Relaxed crystal structures

Ba5SiO4Cl6 (C2/c), relaxed in r2SCAN:
{"group": "C2/c", "cell": {"a": 9.485, "b": 14.791, "c": 11.777, "beta": 104.7}, "sites": [["Ba", "4e", 0, 0.7019, 0.25], ["Ba", "8f", 0.0541, 0.1271, 0.4803], ["Ba", "8f", 0.1535, 0.4225, 0.1334], ["Si", "4e", 0, 0.9227, 0.25], ["O", "8f", 0.0786, 0.02, 0.8674], ["O", "8f", 0.1211, 0.1438, 0.7145], ["Cl", "4c", 0.25, 0.25, 0], ["Cl", "4e", 0, 0.2584, 0.25], ["Cl", "8f", 0.1314, 0.3499, 0.5498], ["Cl", "8f", 0.1771, 0.4713, 0.8674]]}

Ca2(CO3)F2 (Pbcn), relaxed in r2SCAN:
{"group": "Pbcn", "cell": {"a": 7.618, "b": 7.537, "c": 6.494}, "sites": [["Ca", "8d", 0.1759, 0.1613, 0.0344], ["C", "4c", 0, 0.5281, 0.25], ["O", "4c", 0, 0.6998, 0.25], ["O", "8d", 0.1329, 0.4446, 0.1785], ["F", "8d", 0.1199, 0.1211, 0.3979]]}

LiC3O3N3H3Cl (R3m), relaxed in r2SCAN:
{"group": "R3m", "cell": {"a": 7.725, "c": 9.473}, "sites": [["Li", "3a", 0, 0, 0], ["C", "9b", 0.1048, 0.8952, 0.6063], ["O", "9b", 0.196, 0.804, 0.606], ["N", "9b", 0.2336, 0.7664, 0.273], ["H", "9b", 0.1565, 0.8435, 0.2702], ["Cl", "3a", 0, 0, 0.253]]}

KSi2O3N (P6322), relaxed in r2SCAN:
{"group": "P6_322", "cell": {"a": 4.965, "c": 9.038}, "sites": [["K", "2b", 0, 0, 0.25], ["Si", "4f", "1/3", "2/3", 0.0694], ["O", "6g", 0.6061, 0, 0], ["N", "2c", "1/3", "2/3", 0.25]]}
